Relaxed structures: HgTa2O6

Biaxial strain was applied to HgTa2O6 in the (001) plane. Positive strain is tensile. The atoms and the rest of the lattice relaxed, so that the only stress is the imposed one.

HgTa2O6 (P42/mnm), relaxed in HSE06 (VASP):
{"group": "P4_2/mnm", "cell": {"a": 4.895, "c": 9.561}, "sites": [["Hg", "2a", 0, 0, 0], ["O", "4f", 0.1739, 0.8261, 0.5], ["O", "8j", 0.2187, 0.7813, 0.1971], ["Ta", "4e", 0, 0, 0.3308]]}

HgTa2O6 (P42/mnm), relaxed in TM (VASP):
{"group": "P4_2/mnm", "cell": {"a": 4.917, "c": 9.601}, "sites": [["Hg", "2a", 0, 0, 0], ["O", "4f", 0.1751, 0.8249, 0.5], ["O", "8j", 0.2191, 0.7809, 0.1973], ["Ta", "4e", 0, 0, 0.3308]]}

HgTa2O6 (P42/mnm), -3% biaxial strain in the (001) plane, relaxed in HSE06 (VASP):
{"group": "P4_2/mnm", "cell": {"a": 4.748, "c": 9.862}, "sites": [["Hg", "2a", 0, 0, 0], ["O", "4f", 0.1774, 0.8226, 0.5], ["O", "8j", 0.2159, 0.7841, 0.1973], ["Ta", "4e", 0, 0, 0.333]]}

HgTa2O6 (P42/mnm), -3% biaxial strain in the (001) plane, relaxed in PBEsol (Quantum ESPRESSO):
{"group": "P4_2/mnm", "cell": {"a": 4.754, "c": 9.854}, "sites": [["Hg", "2a", 0, 0, 0], ["O", "4f", 0.179, 0.821, 0.5], ["O", "8j", 0.2156, 0.7844, 0.1972], ["Ta", "4e", 0, 0, 0.3331]]}

HgTa2O6 (P42/mnm), -3% biaxial strain in the (001) plane, relaxed in r2SCAN (VASP):
{"group": "P4_2/mnm", "cell": {"a": 4.756, "c": 9.909}, "sites": [["Hg", "2a", 0, 0, 0], ["O", "4f", 0.1778, 0.8222, 0.5], ["O", "8j", 0.2155, 0.7845, 0.1972], ["Ta", "4e", 0, 0, 0.333]]}

HgTa2O6 (P42/mnm), -3% biaxial strain in the (001) plane, relaxed in TM (VASP):
{"group": "P4_2/mnm", "cell": {"a": 4.769, "c": 9.926}, "sites": [["Hg", "2a", 0, 0, 0], ["O", "4f", 0.1782, 0.8218, 0.5], ["O", "8j", 0.2157, 0.7843, 0.1974], ["Ta", "4e", 0, 0, 0.3331]]}

HgTa2O6 (P42/mnm), -1.5% biaxial strain in the (001) plane, relaxed in HSE06 (VASP):
{"group": "P4_2/mnm", "cell": {"a": 4.821, "c": 9.707}, "sites": [["Hg", "2a", 0, 0, 0], ["O", "4f", 0.1758, 0.8242, 0.5], ["O", "8j", 0.2174, 0.7826, 0.1973], ["Ta", "4e", 0, 0, 0.3319]]}

HgTa2O6 (P42/mnm), -1.5% biaxial strain in the (001) plane, relaxed in PBEsol (Quantum ESPRESSO):
{"group": "P4_2/mnm", "cell": {"a": 4.828, "c": 9.686}, "sites": [["Hg", "2a", 0, 0, 0], ["O", "4f", 0.1773, 0.8227, 0.5], ["O", "8j", 0.2173, 0.7827, 0.197], ["Ta", "4e", 0, 0, 0.3319]]}

HgTa2O6 (P42/mnm), -1.5% biaxial strain in the (001) plane, relaxed in r2SCAN (VASP):
{"group": "P4_2/mnm", "cell": {"a": 4.83, "c": 9.749}, "sites": [["Hg", "2a", 0, 0, 0], ["O", "4f", 0.1763, 0.8237, 0.5], ["O", "8j", 0.2172, 0.7828, 0.1972], ["Ta", "4e", 0, 0, 0.3319]]}

HgTa2O6 (P42/mnm), -1.5% biaxial strain in the (001) plane, relaxed in TM (VASP):
{"group": "P4_2/mnm", "cell": {"a": 4.843, "c": 9.759}, "sites": [["Hg", "2a", 0, 0, 0], ["O", "4f", 0.1768, 0.8232, 0.5], ["O", "8j", 0.2175, 0.7825, 0.1974], ["Ta", "4e", 0, 0, 0.332]]}

HgTa2O6 (P42/mnm), +1.5% biaxial strain in the (001) plane, relaxed in HSE06 (VASP):
{"group": "P4_2/mnm", "cell": {"a": 4.968, "c": 9.429}, "sites": [["Hg", "2a", 0, 0, 0], ["O", "4f", 0.1718, 0.8282, 0.5], ["O", "8j", 0.2197, 0.7803, 0.197], ["Ta", "4e", 0, 0, 0.3296]]}

HgTa2O6 (P42/mnm), +1.5% biaxial strain in the (001) plane, relaxed in PBEsol (Quantum ESPRESSO):
{"group": "P4_2/mnm", "cell": {"a": 4.975, "c": 9.386}, "sites": [["Hg", "2a", 0, 0, 0], ["O", "4f", 0.173, 0.827, 0.5], ["O", "8j", 0.2201, 0.7799, 0.1967], ["Ta", "4e", 0, 0, 0.3293]]}

HgTa2O6 (P42/mnm), +1.5% biaxial strain in the (001) plane, relaxed in r2SCAN (VASP):
{"group": "P4_2/mnm", "cell": {"a": 4.977, "c": 9.463}, "sites": [["Hg", "2a", 0, 0, 0], ["O", "4f", 0.1724, 0.8276, 0.5], ["O", "8j", 0.22, 0.7801, 0.197], ["Ta", "4e", 0, 0, 0.3295]]}

HgTa2O6 (P42/mnm), +1.5% biaxial strain in the (001) plane, relaxed in TM (VASP):
{"group": "P4_2/mnm", "cell": {"a": 4.99, "c": 9.457}, "sites": [["Hg", "2a", 0, 0, 0], ["O", "4f", 0.173, 0.827, 0.5], ["O", "8j", 0.2204, 0.7796, 0.1972], ["Ta", "4e", 0, 0, 0.3295]]}

HgTa2O6 (P42/mnm), +3% biaxial strain in the (001) plane, relaxed in HSE06 (VASP):
{"group": "P4_2/mnm", "cell": {"a": 5.042, "c": 9.313}, "sites": [["Hg", "2a", 0, 0, 0], ["O", "4f", 0.1694, 0.8306, 0.5], ["O", "8j", 0.2204, 0.7796, 0.197], ["Ta", "4e", 0, 0, 0.3285]]}

HgTa2O6 (P42/mnm), +3% biaxial strain in the (001) plane, relaxed in PBEsol (Quantum ESPRESSO):
{"group": "P4_2/mnm", "cell": {"a": 5.048, "c": 9.26}, "sites": [["Hg", "2a", 0, 0, 0], ["O", "4f", 0.1706, 0.8294, 0.5], ["O", "8j", 0.2211, 0.7789, 0.1966], ["Ta", "4e", 0, 0, 0.328]]}

HgTa2O6 (P42/mnm), +3% biaxial strain in the (001) plane, relaxed in r2SCAN (VASP):
{"group": "P4_2/mnm", "cell": {"a": 5.051, "c": 9.341}, "sites": [["Hg", "2a", 0, 0, 0], ["O", "4f", 0.17, 0.83, 0.5], ["O", "8j", 0.2209, 0.7791, 0.1971], ["Ta", "4e", 0, 0, 0.3284]]}

HgTa2O6 (P42/mnm), +3% biaxial strain in the (001) plane, relaxed in TM (VASP):
{"group": "P4_2/mnm", "cell": {"a": 5.064, "c": 9.328}, "sites": [["Hg", "2a", 0, 0, 0], ["O", "4f", 0.1708, 0.8292, 0.5], ["O", "8j", 0.2214, 0.7786, 0.1973], ["Ta", "4e", 0, 0, 0.3283]]}

HgTa2O6 (P42/mnm), +3% biaxial strain in the (001) plane, other dimensions held, relaxed in HSE06 (VASP):
{"group": "P4_2/mnm", "cell": {"a": 5.042, "c": 9.561}, "sites": [["Hg", "2a", 0, 0, 0], ["O", "4f", 0.1683, 0.8317, 0.5], ["O", "8j", 0.2203, 0.7797, 0.1994], ["Ta", "4e", 0, 0, 0.3289]]}

HgTa2O6 (P42/mnm), +3% biaxial strain in the (001) plane, other dimensions held, relaxed in PBEsol (Quantum ESPRESSO):
{"group": "P4_2/mnm", "cell": {"a": 5.048, "c": 9.528}, "sites": [["Hg", "2a", 0, 0, 0], ["O", "4f", 0.1692, 0.8308, 0.5], ["O", "8j", 0.2209, 0.7791, 0.1994], ["Ta", "4e", 0, 0, 0.3285]]}

HgTa2O6 (P42/mnm), +3% biaxial strain in the (001) plane, other dimensions held, relaxed in r2SCAN (VASP):
{"group": "P4_2/mnm", "cell": {"a": 5.051, "c": 9.599}, "sites": [["Hg", "2a", 0, 0, 0], ["O", "4f", 0.1688, 0.8312, 0.5], ["O", "8j", 0.2207, 0.7793, 0.1995], ["Ta", "4e", 0, 0, 0.3288]]}

HgTa2O6 (P42/mnm), +3% biaxial strain in the (001) plane, other dimensions held, relaxed in TM (VASP):
{"group": "P4_2/mnm", "cell": {"a": 5.064, "c": 9.601}, "sites": [["Hg", "2a", 0, 0, 0], ["O", "4f", 0.1694, 0.8306, 0.5], ["O", "8j", 0.2212, 0.7788, 0.1999], ["Ta", "4e", 0, 0, 0.3286]]}
